Relaxed surfaces of InAgCd2Sb4 (Pc)

Miller indices refer to the conventional cell with roughly a = 6.5 Å, b = 8.3 Å, c = 8.6 Å, beta = 90.3°. A slab's termination, or an adsorbate's site, needn't be the most stable one. Unless it was free, the lattice is the bulk crystal's, which may come from another functional.

A (001) slab (4 Ag, 8 Cd, 4 In and 16 Sb atoms), relaxed in r2SCAN with the first 16 atoms held:
32
Lattice="6.5193 0 0 0 8.2765 0 0 0 29.6159" pbc="T T F"
Cd 0.331 5.214 11.502
In 3.023 1.17 11.616
Sb 4.153 6.814 11.742
Sb 5.598 2.701 11.79
Sb 0.873 1.433 13.554
Sb 2.404 5.552 13.563
Ag 3.547 3.039 13.812
Cd 6.239 7.129 13.778
Cd 0.334 3.063 15.804
In 3.027 7.107 15.918
Sb 4.156 1.463 16.044
Sb 5.602 5.575 16.092
Sb 2.408 2.724 17.866
Sb 0.877 6.843 17.856
Cd 6.243 1.147 18.08
Ag 3.55 5.237 18.114
Sb 5.801 5.671 7.16
Sb 4.146 1.387 7.415
Cd 6.419 3.135 8.053
In 3.626 7.099 8.442
Sb 0.926 6.715 9.212
Sb 2.489 2.739 9.266
Cd 6.139 0.844 9.68
Ag 4.384 4.737 9.707
Cd 1.012 4.902 20.092
In 2.892 1.007 20.178
Sb 5.642 2.812 20.305
Sb 4.252 6.826 20.293
Ag 3.211 3.318 21.628
Cd 0.232 7.361 21.563
Sb 0.903 1.703 22.222
Sb 2.569 5.84 22.356

A (010) slab (4 Ag, 8 Cd, 4 In and 16 Sb atoms), relaxed in r2SCAN:
32
Lattice="6.5193 0 0 -0.0075 8.6043 0 0 0 28.8019" pbc="T T F"
Sb 5.536 0.819 7.229
Sb 2.368 3.398 7.275
Ag 3.657 7.525 7.962
Cd 0.558 5.369 8.109
Sb 4.152 5.014 8.785
Sb 0.857 7.995 8.844
In 3.142 1.353 9.096
Cd 6.192 2.798 9.134
In 2.975 5.318 11.402
Cd 6.169 7.594 11.374
Sb 0.81 3.395 11.684
Sb 4.086 0.994 11.78
Sb 5.554 5.221 12.886
Sb 2.325 7.716 12.929
Cd 0.269 1.188 13.389
Ag 3.524 3.197 13.393
Cd 0.266 5.49 15.413
Ag 3.521 7.499 15.409
Sb 5.558 0.918 15.915
Sb 2.329 3.414 15.873
Sb 4.082 5.296 17.022
Sb 0.807 7.698 17.118
In 2.979 1.016 17.4
Cd 6.173 3.292 17.427
In 3.138 5.655 19.706
Cd 6.189 7.1 19.668
Sb 4.156 0.712 20.016
Sb 0.861 3.693 19.958
Cd 0.562 1.067 20.693
Ag 3.661 3.223 20.84
Sb 2.365 7.701 21.527
Sb 5.533 5.122 21.573

A (001) slab (8 Ag, 16 Cd, 8 In and 32 Sb atoms), relaxed in r2SCAN with the first 34 atoms held:
64
Lattice="8.2765 0 0 0 13.0387 0 0 0 31.6086" pbc="T T F"
Cd 5.214 6.189 11.502
Cd 5.214 12.708 11.502
In 1.17 3.496 11.616
In 1.17 10.016 11.616
Sb 6.814 2.367 11.742
Sb 6.814 8.886 11.742
Sb 2.701 0.921 11.79
Sb 2.701 7.441 11.79
Sb 5.552 4.115 13.563
Sb 1.433 5.647 13.554
Sb 5.552 10.635 13.563
Sb 1.433 12.166 13.554
Cd 7.129 0.28 13.778
Ag 3.039 2.973 13.812
Cd 7.129 6.799 13.778
Ag 3.039 9.492 13.812
Cd 3.063 6.185 15.804
Cd 3.063 12.704 15.804
In 7.107 3.493 15.918
In 7.107 10.012 15.918
Sb 1.463 2.363 16.044
Sb 1.463 8.882 16.044
Sb 5.575 0.917 16.092
Sb 5.575 7.437 16.092
Sb 2.724 4.112 17.866
Sb 6.843 5.643 17.856
Sb 2.724 10.631 17.866
Sb 6.843 12.162 17.856
Cd 1.147 0.276 18.08
Ag 5.237 2.969 18.114
Cd 1.147 6.796 18.08
Ag 5.237 9.488 18.114
Cd 5.214 6.181 20.106
Cd 5.214 12.7 20.106
Sb 5.622 0.834 7.258
Sb 1.565 8.903 7.332
Sb 1.26 2.473 7.504
Sb 5.138 7.423 7.614
In 7.169 9.4 7.95
Cd 3.054 0.259 8.049
In 6.98 3.111 8.502
Sb 6.865 5.867 9.209
Cd 1.438 6.803 9.226
Sb 2.615 10.7 9.24
Sb 6.67 12.045 9.16
Sb 2.662 4.165 9.294
Cd 0.755 0.399 9.683
Ag 4.65 2.245 9.74
Ag 4.913 9.323 9.731
In 1.093 3.826 20.223
Sb 2.755 7.552 20.309
In 1.161 10.299 20.253
Sb 2.781 1.031 20.374
Sb 6.873 2.56 20.379
Sb 6.899 9.074 20.406
Cd 7.602 0.12 21.702
Ag 3.381 3.452 21.68
Ag 3.45 9.86 21.805
Cd 7.481 6.687 21.935
Sb 1.869 12.221 22.342
Sb 5.844 4.331 22.371
Sb 1.834 5.8 22.354
Sb 5.915 10.841 22.384
Cd 4.631 7.55 23.185

A (001) slab (8 Ag, 16 Cd, 8 In and 32 Sb atoms), relaxed in r2SCAN with the first 34 atoms held:
64
Lattice="8.2765 0 0 0 13.0387 0 0 0 31.6086" pbc="T T F"
Cd 5.214 6.189 11.502
Cd 5.214 12.708 11.502
In 1.17 3.496 11.616
In 1.17 10.016 11.616
Sb 6.814 2.367 11.742
Sb 6.814 8.886 11.742
Sb 2.701 0.921 11.79
Sb 2.701 7.441 11.79
Sb 5.552 4.115 13.563
Sb 1.433 5.647 13.554
Sb 5.552 10.635 13.563
Sb 1.433 12.166 13.554
Cd 7.129 0.28 13.778
Ag 3.039 2.973 13.812
Cd 7.129 6.799 13.778
Ag 3.039 9.492 13.812
Cd 3.063 6.185 15.804
Cd 3.063 12.704 15.804
In 7.107 3.493 15.918
In 7.107 10.012 15.918
Sb 1.463 2.363 16.044
Sb 1.463 8.882 16.044
Sb 5.575 0.917 16.092
Sb 5.575 7.437 16.092
Sb 2.724 4.112 17.866
Sb 6.843 5.643 17.856
Sb 2.724 10.631 17.866
Sb 6.843 12.162 17.856
Cd 1.147 0.276 18.08
Ag 5.237 2.969 18.114
Cd 1.147 6.796 18.08
Ag 5.237 9.488 18.114
Cd 5.214 6.181 20.106
Cd 5.214 12.7 20.106
Sb 5.624 0.841 7.259
Sb 1.588 8.901 7.323
Sb 1.252 2.475 7.513
Sb 5.141 7.452 7.633
In 7.191 9.407 7.908
Cd 3.05 0.266 8.046
In 6.968 3.12 8.511
Sb 6.865 5.879 9.217
Cd 1.426 6.812 9.23
Sb 2.605 10.706 9.236
Sb 6.672 12.045 9.153
Sb 2.659 4.17 9.295
Cd 0.753 0.405 9.688
Ag 4.638 2.247 9.74
Ag 4.95 9.4 9.715
In 1.08 3.849 20.221
Sb 2.756 7.55 20.316
In 1.163 10.299 20.255
Sb 2.78 1.026 20.359
Sb 6.872 2.557 20.368
Sb 6.904 9.072 20.386
Cd 7.612 0.126 21.684
Ag 3.366 3.437 21.671
Ag 3.45 9.868 21.801
Cd 7.46 6.7 21.967
Sb 1.873 12.232 22.343
Sb 5.829 4.317 22.35
Sb 1.818 5.801 22.352
Sb 5.926 10.844 22.363
Cd 4.695 7.604 23.188

A (100) slab (4 Ag, 8 Cd, 4 In and 16 Sb atoms), relaxed in r2SCAN with the first 16 atoms held:
32
Lattice="8.2765 0 0 0 8.6043 0 0 0 25.9933" pbc="T T F"
Sb 2.724 0.902 10.524
Sb 5.552 5.204 10.524
In 1.17 3.257 11.144
In 7.107 7.559 11.144
Ag 5.237 1.151 11.666
Ag 3.039 5.453 11.666
Sb 6.814 3.383 12.274
Sb 1.463 7.686 12.274
Sb 2.701 3.433 13.719
Sb 5.575 7.735 13.719
Cd 1.147 1.12 14.359
Cd 7.129 5.422 14.359
Cd 5.214 3.146 14.972
Cd 3.063 7.448 14.972
Sb 6.843 0.896 15.512
Sb 1.433 5.198 15.512
Sb 2.776 3.352 6.947
Sb 5.501 7.654 6.947
Cd 1.108 1.463 8.1
Cd 7.169 5.766 8.1
Cd 4.883 2.925 8.749
Cd 3.394 7.227 8.749
Sb 6.768 0.756 8.838
Sb 1.508 5.058 8.838
Sb 2.652 0.855 17.176
Sb 5.624 5.157 17.176
In 0.834 3.085 17.425
In 7.442 7.387 17.425
Ag 5.196 1.697 17.751
Ag 3.08 5.999 17.751
Sb 6.852 3.415 19.067
Sb 1.425 7.717 19.067

A (102) slab (6 Ag, 12 Cd, 6 In and 24 Sb atoms), relaxed in r2SCAN with the first 16 atoms held:
48
Lattice="8.2765 0 0 0 15.6156 0 0 0 23.7208" pbc="T T F"
Cd 1.147 0.148 10.792
In 1.17 4.009 10.808
Cd 7.129 7.956 10.792
In 7.107 11.816 10.808
Sb 1.433 6.87 11.24
Sb 6.843 14.678 11.24
Sb 6.814 3.135 11.535
Sb 1.463 10.943 11.535
Sb 5.552 5.598 12.092
Sb 2.724 13.406 12.092
Sb 2.701 1.955 12.372
Sb 5.575 9.763 12.372
Cd 5.214 0.752 12.822
Cd 3.063 8.56 12.822
Ag 3.039 4.781 12.929
Ag 5.237 12.589 12.929
Sb 6.577 4.678 7.055
Sb 1.7 12.486 7.055
Cd 0.826 5.537 7.738
Cd 7.45 13.344 7.738
Sb 1.342 0.967 8.056
Sb 6.935 8.775 8.056
In 7.081 2.214 8.319
In 1.196 10.021 8.319
Sb 2.728 3.369 8.497
Sb 5.549 11.177 8.497
Sb 2.725 7.417 8.747
Sb 5.551 15.224 8.747
Cd 5.321 6.124 9.101
Cd 2.955 13.931 9.101
Ag 4.73 2.148 9.915
Ag 3.546 9.956 9.915
In 7.1 6.077 14.423
In 1.176 13.885 14.423
Cd 7.211 2.552 14.554
Cd 1.065 10.36 14.554
Sb 1.528 1.29 14.911
Sb 6.749 9.098 14.911
Sb 1.487 5.532 15.114
Sb 6.789 13.339 15.114
Sb 5.682 0.198 15.63
Cd 3.447 3.322 15.593
Sb 2.594 8.006 15.63
Cd 4.829 11.13 15.593
Ag 5.024 6.886 15.978
Ag 3.252 14.693 15.978
Sb 5.904 4.252 16.48
Sb 2.372 12.059 16.48
